Relaxed structures: Pa-3 PdAs2(110) on Cmcm KCuO2(110)

2 cells of PdAs2(110) on 3 of KCuO2(110), with [001] along [1-10]; the film is strained by +2.9% and −4.6% in the plane and +1.8% along its normal. The learned potential PET-MAD placed the film on the substrate, for up to three pairs of terminations. DFT then relaxed up to 6 Å on each side of the interface, with the rest of the substrate held and the rest of the film rigid, and the same atoms of each slab alone.

The interface (48 As, 36 Cu, 36 K, 72 O and 24 Pd atoms), relaxed in r2SCAN+rVV10:
216
Lattice="0 6.1815 0 -16.2189 0 0 0 0 50.4" pbc="T T F"
K -12.163 0.856 7.053
K -6.756 0.856 7.053
K -1.35 0.856 7.053
O -16.2 5.05 7.942
O -10.794 5.05 7.942
O -5.388 5.05 7.942
O -13.528 5.05 7.947
O -8.122 5.05 7.947
O -2.715 5.05 7.947
Cu -14.864 3.853 8.188
Cu -12.162 3.885 8.192
Cu -9.458 3.853 8.188
Cu -6.755 3.885 8.192
Cu -4.052 3.853 8.188
Cu -1.349 3.885 8.192
O -13.501 2.685 8.48
O -10.823 2.684 8.475
O -8.094 2.685 8.48
O -5.417 2.684 8.475
O -2.688 2.685 8.48
O -0.011 2.684 8.475
K -14.867 0.643 9.499
K -9.46 0.643 9.499
K -4.054 0.643 9.499
K -12.163 2.689 11.065
K -6.757 2.689 11.065
K -1.351 2.689 11.065
O -16.193 0.595 11.921
O -13.541 0.595 11.921
O -10.787 0.595 11.921
O -8.135 0.595 11.921
O -5.381 0.595 11.921
O -2.729 0.595 11.921
Cu -12.164 5.657 12.337
Cu -6.758 5.657 12.337
Cu -1.352 5.657 12.337
Cu -14.867 5.602 12.357
Cu -9.461 5.602 12.357
Cu -4.055 5.602 12.357
O -13.49 4.483 12.773
O -10.838 4.483 12.773
O -8.084 4.483 12.773
O -5.432 4.483 12.773
O -2.678 4.483 12.773
O -0.025 4.483 12.773
K -14.867 2.365 13.558
K -9.461 2.365 13.558
K -4.055 2.365 13.558
K -12.164 4.209 15.168
K -6.758 4.209 15.168
K -1.352 4.209 15.168
O -16.193 2.091 15.954
O -13.541 2.091 15.954
O -10.787 2.091 15.954
O -8.135 2.091 15.954
O -5.381 2.091 15.954
O -2.729 2.091 15.954
Cu -14.867 0.916 16.39
Cu -9.461 0.916 16.39
Cu -4.055 0.916 16.39
Cu -12.164 0.972 16.369
Cu -6.758 0.972 16.369
Cu -1.352 0.972 16.369
O -13.49 5.979 16.805
O -10.838 5.979 16.805
O -8.084 5.979 16.805
O -5.432 5.979 16.805
O -2.678 5.979 16.805
O -0.025 5.979 16.805
K -14.867 3.862 17.591
K -9.461 3.862 17.591
K -4.055 3.862 17.591
K -12.164 5.705 19.2
K -6.758 5.705 19.2
K -1.352 5.705 19.2
O -16.193 3.588 19.986
O -13.541 3.588 19.986
O -10.787 3.588 19.986
O -8.135 3.588 19.986
O -5.381 3.588 19.986
O -2.729 3.588 19.986
Cu -14.867 2.413 20.422
Cu -9.461 2.413 20.422
Cu -4.055 2.413 20.422
Cu -12.164 2.468 20.401
Cu -6.758 2.468 20.401
Cu -1.352 2.468 20.401
O -13.49 1.294 20.837
O -10.838 1.294 20.837
O -8.084 1.294 20.837
O -5.432 1.294 20.837
O -2.678 1.294 20.837
O -0.025 1.294 20.837
K -14.867 5.358 21.623
K -9.461 5.358 21.623
K -4.055 5.358 21.623
K -12.164 1.02 23.233
K -6.758 1.02 23.233
K -1.352 1.02 23.233
O -16.193 5.084 24.018
O -13.541 5.084 24.018
O -10.787 5.084 24.018
O -8.135 5.084 24.018
O -5.381 5.084 24.018
O -2.729 5.084 24.018
Cu -12.164 3.965 24.434
Cu -6.758 3.965 24.434
Cu -1.352 3.965 24.434
Cu -14.867 3.909 24.454
Cu -9.461 3.909 24.454
Cu -4.055 3.909 24.454
O -13.492 2.811 24.913
O -5.431 2.806 24.897
O -2.683 2.8 24.882
O -0.022 2.811 24.917
O -10.835 2.827 24.962
O -8.085 2.834 24.986
K -9.445 0.646 25.545
K -4.092 0.653 25.529
K -14.842 0.65 25.642
K -1.425 2.645 27.2
K -6.553 2.697 27.291
K -12.3 2.801 27.341
O -2.711 0.407 27.706
O -10.822 0.569 27.801
O -8.061 0.543 27.914
O -16.192 0.558 27.939
O -5.378 0.506 27.966
O -13.555 0.684 28.086
K -9.398 2.8 28.155
Cu -4.021 5.635 28.548
Cu -1.349 5.706 28.542
Cu -12.162 5.828 28.634
Cu -9.474 5.775 28.596
Cu -14.869 5.841 28.829
Cu -6.747 5.768 28.767
K -3.961 2.481 28.986
K -15.079 2.697 28.987
O -2.647 4.566 29.071
O -10.844 4.695 29.137
O -5.346 4.737 29.449
O -8.171 4.779 29.462
O -0.058 4.835 29.516
O -13.456 4.851 29.497
As -9.484 1.224 30.84
As -1.461 1.269 30.799
As -13.6 2.572 31.64
As -5.672 2.555 31.564
Pd -12.711 4.84 31.646
Pd -4.669 4.806 31.632
Pd -8.858 5.127 31.614
Pd -0.767 5.171 31.613
As -11.755 0.998 31.788
As -3.735 0.992 31.824
As -0.669 2.749 32.546
As -8.77 2.737 32.573
As -14.821 5.755 32.67
As -6.729 5.753 32.681
Pd -14.784 1.877 33.74
Pd -6.692 1.874 33.748
As -11.694 4.205 33.743
As -3.61 4.201 33.722
As -9.798 5.702 33.799
As -1.71 5.703 33.792
Pd -10.752 1.868 33.89
Pd -2.661 1.874 33.883
As -14.832 4.269 34.643
As -6.724 4.266 34.656
As -12.809 1.119 35.005
As -4.705 1.12 35.008
As -15.887 1.143 35.92
As -7.776 1.141 35.931
Pd -12.812 4.978 35.917
Pd -8.725 4.969 35.945
Pd -4.702 4.978 35.916
Pd -0.619 4.97 35.935
As -9.658 2.625 35.989
As -1.555 2.622 35.975
As -12.788 2.634 36.895
As -4.678 2.634 36.895
As -10.752 5.726 37.14
As -2.643 5.726 37.14
Pd -14.843 1.882 38.089
Pd -10.733 1.888 38.12
Pd -6.734 1.882 38.089
Pd -2.623 1.888 38.12
As -15.821 4.241 38.142
As -7.712 4.241 38.142
As -13.919 5.714 38.074
As -5.81 5.714 38.074
As -10.704 4.232 39.07
As -2.595 4.232 39.07
As -8.713 1.165 39.445
As -0.603 1.165 39.445
As -13.695 2.655 40.137
As -5.585 2.655 40.137
Pd -12.795 4.978 40.149
Pd -4.685 4.978 40.149
As -11.863 1.09 40.235
As -3.753 1.09 40.235
Pd -8.728 4.975 40.394
Pd -0.618 4.975 40.394
As -8.627 2.64 41.435
As -0.517 2.64 41.435
As -14.745 5.759 41.627
As -6.636 5.759 41.627
Pd -10.809 1.804 42.269
Pd -2.699 1.804 42.269
Pd -14.52 1.996 42.301
Pd -6.41 1.996 42.301
As -11.718 4.117 42.283
As -3.609 4.117 42.283
As -9.898 5.759 42.541
As -1.788 5.759 42.541
As -13.947 4.169 43.345
As -5.837 4.169 43.345

The strained slab of Pa-3 PdAs2(110) alone (48 As and 24 Pd atoms), relaxed in r2SCAN+rVV10:
72
Lattice="0 6.1815 0 -16.2189 0 0 0 0 25.92" pbc="T T F"
As -9.506 1.099 6.635
As -1.397 1.099 6.635
As -13.632 2.707 7.473
As -5.522 2.707 7.473
As -11.771 1.077 7.69
As -3.662 1.077 7.69
Pd -12.708 4.939 7.733
Pd -4.599 4.939 7.733
Pd -8.962 5.079 7.69
Pd -0.853 5.079 7.69
As -8.789 2.64 8.403
As -0.679 2.641 8.403
As -14.869 5.779 8.556
As -6.759 5.779 8.556
Pd -14.787 1.893 9.606
Pd -6.677 1.893 9.606
As -11.668 4.154 9.737
As -3.559 4.154 9.737
Pd -10.736 1.853 9.821
Pd -2.626 1.853 9.821
As -9.836 5.709 9.835
As -1.726 5.709 9.835
As -14.82 4.271 10.53
As -6.71 4.271 10.53
As -12.813 1.128 10.923
As -4.704 1.128 10.923
As -15.844 1.135 11.84
As -7.735 1.135 11.84
As -9.629 2.602 11.921
As -1.519 2.602 11.921
Pd -12.811 4.971 11.859
Pd -8.698 4.953 11.89
Pd -4.702 4.971 11.859
Pd -0.588 4.953 11.89
As -12.772 2.625 12.833
As -4.662 2.625 12.833
As -10.736 5.717 13.078
As -2.627 5.717 13.078
Pd -14.827 1.872 14.028
Pd -6.718 1.872 14.028
As -13.903 5.704 14.012
As -5.794 5.704 14.012
Pd -10.717 1.879 14.058
Pd -2.607 1.879 14.058
As -15.805 4.231 14.08
As -7.696 4.231 14.08
As -10.688 4.223 15.008
As -2.579 4.223 15.008
As -8.697 1.155 15.383
As -0.587 1.155 15.383
As -13.679 2.645 16.076
As -5.569 2.645 16.076
Pd -12.779 4.969 16.087
Pd -4.669 4.969 16.087
As -11.847 1.08 16.173
As -3.737 1.08 16.173
Pd -8.712 4.966 16.332
Pd -0.602 4.966 16.332
As -8.611 2.631 17.373
As -0.501 2.631 17.373
As -14.729 5.749 17.566
As -6.62 5.749 17.566
Pd -10.793 1.795 18.207
Pd -2.683 1.795 18.207
Pd -14.504 1.986 18.239
Pd -6.394 1.986 18.239
As -11.702 4.107 18.221
As -3.593 4.107 18.221
As -9.882 5.749 18.479
As -1.772 5.749 18.479
As -13.931 4.159 19.283
As -5.821 4.159 19.283
